Relaxed structures: P63/mmc Ru(0001) on Fm-3m MgSe(100)

12 cells of Ru(0001) on 5 of MgSe(100), with [11-20] along [001]; the film is strained by +1.0% and −2.8% in the plane and +0.6% along its normal. The learned potential PET-MAD placed the film on the substrate, for up to three pairs of terminations. DFT then relaxed up to 6 Å on each side of the interface, with the rest of the substrate held and the rest of the film rigid, and the same atoms of each slab alone.

The interface (Mg35Ru72Se35), relaxed in r2SCAN+rVV10:
142
Lattice="3.8544 3.8544 0 -11.5633 7.7089 0 0 0 43.2" pbc="T T F"
Se -1.921 1.92 6.837
Se -5.775 5.774 6.837
Se -1.921 5.774 6.837
Se -9.63 9.629 6.837
Se -5.775 9.629 6.837
Mg -3.849 3.851 7.05
Mg 0.005 3.851 7.05
Mg -11.558 7.705 7.05
Mg -7.704 7.705 7.05
Mg -3.849 7.705 7.05
Mg -1.926 1.928 9.573
Mg 1.928 1.928 9.573
Mg -5.781 5.783 9.573
Mg -1.926 5.783 9.573
Mg -5.781 9.637 9.573
Se -3.856 3.852 9.68
Se -0.002 3.852 9.68
Se 3.853 3.852 9.68
Se -7.71 7.706 9.68
Se -3.856 7.706 9.68
Mg 0 0 12.368
Se -1.927 1.927 12.368
Se 1.927 1.927 12.368
Mg -3.854 3.854 12.368
Mg 0 3.854 12.368
Se -5.782 5.782 12.368
Se -1.927 5.782 12.368
Mg -7.709 7.709 12.368
Mg -3.854 7.709 12.368
Se -5.782 9.636 12.368
Se 0 0 15.093
Mg -1.927 1.927 15.093
Mg 1.927 1.927 15.093
Se -3.854 3.854 15.093
Se 0 3.854 15.093
Mg -5.782 5.782 15.093
Mg -1.927 5.782 15.093
Se -7.709 7.709 15.093
Se -3.854 7.709 15.093
Mg -5.782 9.636 15.093
Mg 0 0 17.819
Se -1.927 1.927 17.819
Se 1.927 1.927 17.819
Mg -3.854 3.854 17.819
Mg 0 3.854 17.819
Se -5.782 5.782 17.819
Se -1.927 5.782 17.819
Mg -7.709 7.709 17.819
Mg -3.854 7.709 17.819
Se -5.782 9.636 17.819
Mg -1.943 1.947 20.499
Se 0.007 3.851 20.528
Mg -5.773 5.775 20.503
Se -3.873 7.73 20.523
Se 0 0.003 20.591
Mg 1.929 1.928 20.559
Se -3.856 3.86 20.552
Mg -1.937 5.796 20.585
Se -7.731 7.733 20.572
Mg -5.801 9.657 20.56
Se -1.961 1.965 23.139
Se -5.758 5.758 23.144
Mg -0.012 3.868 23.236
Mg -3.924 7.776 23.241
Mg -0.089 0.101 23.336
Mg -7.627 7.637 23.311
Mg -3.849 3.866 23.352
Se -5.841 9.705 23.384
Se -1.971 5.842 23.469
Se -9.608 9.62 23.517
Ru 0.403 1.612 25.782
Ru -2.179 2.204 25.767
Ru 2.264 3.477 25.782
Ru -2.806 4.808 25.79
Ru -5.403 5.431 25.75
Ru -7.965 6.072 25.794
Ru -0.933 6.685 25.792
Ru -6.047 7.993 25.789
Ru -8.605 8.629 25.786
Ru -6.673 10.554 25.788
Ru -0.262 4.141 25.874
Ru -3.485 7.364 25.865
Ru -0.067 0.091 27.831
Ru -3.281 3.304 27.83
Ru -6.495 6.52 27.817
Ru -9.062 7.154 27.838
Ru -7.129 9.088 27.837
Ru 1.857 2.022 27.883
Ru -0.709 2.665 27.862
Ru -5.843 3.951 27.866
Ru 1.214 4.588 27.862
Ru -1.354 5.234 27.915
Ru -3.925 5.869 27.864
Ru -4.551 8.431 27.891
Ru 0.37 1.574 29.995
Ru -2.197 2.224 29.997
Ru 2.306 3.511 29.995
Ru -0.264 4.146 30.006
Ru -2.846 4.783 29.998
Ru -5.412 5.44 29.995
Ru -7.982 6.081 29.994
Ru -0.902 6.726 29.999
Ru -3.475 7.357 30.011
Ru -6.054 8.008 29.992
Ru -8.615 8.642 29.977
Ru -6.697 10.579 30.008
Ru -0.074 0.104 32.144
Ru 1.853 2.031 32.144
Ru -0.717 2.674 32.144
Ru -3.286 3.316 32.144
Ru -5.856 3.958 32.144
Ru 1.211 4.601 32.144
Ru -1.359 5.243 32.144
Ru -3.929 5.886 32.144
Ru -6.498 6.528 32.144
Ru -9.068 7.17 32.144
Ru -4.571 8.455 32.144
Ru -7.141 9.098 32.144
Ru 0.368 1.591 34.303
Ru -2.202 2.233 34.303
Ru 2.295 3.518 34.303
Ru -0.275 4.16 34.303
Ru -2.844 4.803 34.303
Ru -5.414 5.445 34.303
Ru -7.983 6.088 34.303
Ru -0.917 6.73 34.303
Ru -3.487 7.372 34.303
Ru -6.056 8.015 34.303
Ru -8.626 8.657 34.303
Ru -6.699 10.585 34.303
Ru -0.077 0.107 36.369
Ru 1.85 2.034 36.369
Ru -0.72 2.676 36.369
Ru -3.289 3.319 36.369
Ru -5.859 3.961 36.369
Ru 1.207 4.604 36.369
Ru -1.362 5.246 36.369
Ru -3.932 5.888 36.369
Ru -6.502 6.531 36.369
Ru -9.071 7.173 36.369
Ru -4.574 8.458 36.369
Ru -7.144 9.1 36.369

The strained slab of P63/mmc Ru(0001) alone (Ru72), relaxed in r2SCAN+rVV10:
72
Lattice="3.8544 3.8544 0 -11.5633 7.7089 0 0 0 24" pbc="T T F"
Ru 0.362 1.6 6.729
Ru -2.208 2.242 6.729
Ru 2.289 3.527 6.729
Ru -0.28 4.17 6.729
Ru -2.85 4.812 6.729
Ru -5.42 5.454 6.729
Ru -7.989 6.097 6.729
Ru -0.923 6.739 6.729
Ru -3.493 7.381 6.729
Ru -6.062 8.024 6.729
Ru -8.632 8.666 6.729
Ru -6.705 10.594 6.729
Ru -0.084 0.115 8.781
Ru 1.844 2.042 8.781
Ru -0.726 2.684 8.781
Ru -3.295 3.327 8.781
Ru -5.865 3.969 8.781
Ru 1.201 4.612 8.781
Ru -1.368 5.254 8.781
Ru -3.938 5.896 8.781
Ru -6.508 6.539 8.781
Ru -9.077 7.181 8.781
Ru -4.58 8.466 8.781
Ru -7.15 9.108 8.781
Ru 0.358 1.602 10.915
Ru -2.212 2.245 10.915
Ru 2.285 3.529 10.915
Ru -0.284 4.172 10.915
Ru -2.854 4.814 10.915
Ru -5.424 5.457 10.915
Ru -7.993 6.099 10.915
Ru -0.927 6.742 10.915
Ru -3.497 7.384 10.915
Ru -6.066 8.026 10.915
Ru -8.636 8.669 10.915
Ru -6.708 10.596 10.915
Ru -0.082 0.118 13.063
Ru 1.845 2.045 13.063
Ru -0.725 2.688 13.063
Ru -3.294 3.33 13.063
Ru -5.864 3.973 13.063
Ru 1.202 4.615 13.063
Ru -1.367 5.258 13.063
Ru -3.937 5.9 13.063
Ru -6.506 6.542 13.063
Ru -9.076 7.185 13.063
Ru -4.579 8.47 13.063
Ru -7.149 9.112 13.063
Ru 0.36 1.605 15.222
Ru -2.21 2.248 15.222
Ru 2.287 3.532 15.222
Ru -0.283 4.175 15.222
Ru -2.852 4.817 15.222
Ru -5.422 5.46 15.222
Ru -7.992 6.102 15.222
Ru -0.925 6.744 15.222
Ru -3.495 7.387 15.222
Ru -6.064 8.029 15.222
Ru -8.634 8.672 15.222
Ru -6.707 10.599 15.222
Ru -0.086 0.121 17.288
Ru 1.841 2.048 17.288
Ru -0.728 2.691 17.288
Ru -3.298 3.333 17.288
Ru -5.867 3.975 17.288
Ru 1.199 4.618 17.288
Ru -1.37 5.26 17.288
Ru -3.94 5.903 17.288
Ru -6.51 6.545 17.288
Ru -9.079 7.188 17.288
Ru -4.582 8.472 17.288
Ru -7.152 9.115 17.288
